Relaxed point defects in Nb3Ge (Pm-3n)

Each is one defect in a periodic cell, named by the atoms that it adds and removes. Nearby atoms may have rearranged, and its site needn't be the most stable one. Unless it was free, the lattice is the bulk crystal's, which may come from another functional.

One interstitial He atom (Ge4HeNb12), relaxed in r2SCAN with the lattice free:
17
Lattice="-5.1668 -0.0006 -5.166 -0.0003 5.1656 -5.1648 5.2101 -0.0436 -5.2091" pbc="T T T"
Ge 0.063 5.12 -15.499
Nb 0.054 2.499 -11.64
Ge 0.158 5.026 -10.428
Nb 2.684 3.813 -10.324
Nb -2.528 3.858 -10.279
Nb 0.04 2.53 -9.034
Nb -1.237 -0.024 -7.758
Nb 1.368 -0.037 -7.789
Ge -2.536 2.553 -7.734
Ge 2.535 2.647 -7.64
Nb -1.259 5.029 -7.599
Nb 0.008 2.545 -6.429
Nb -2.671 1.274 -5.259
Nb 2.653 1.253 -5.145
He -1.256 1.276 -3.847
Nb 0.156 2.688 -3.846
Nb 1.323 0.009 -2.578
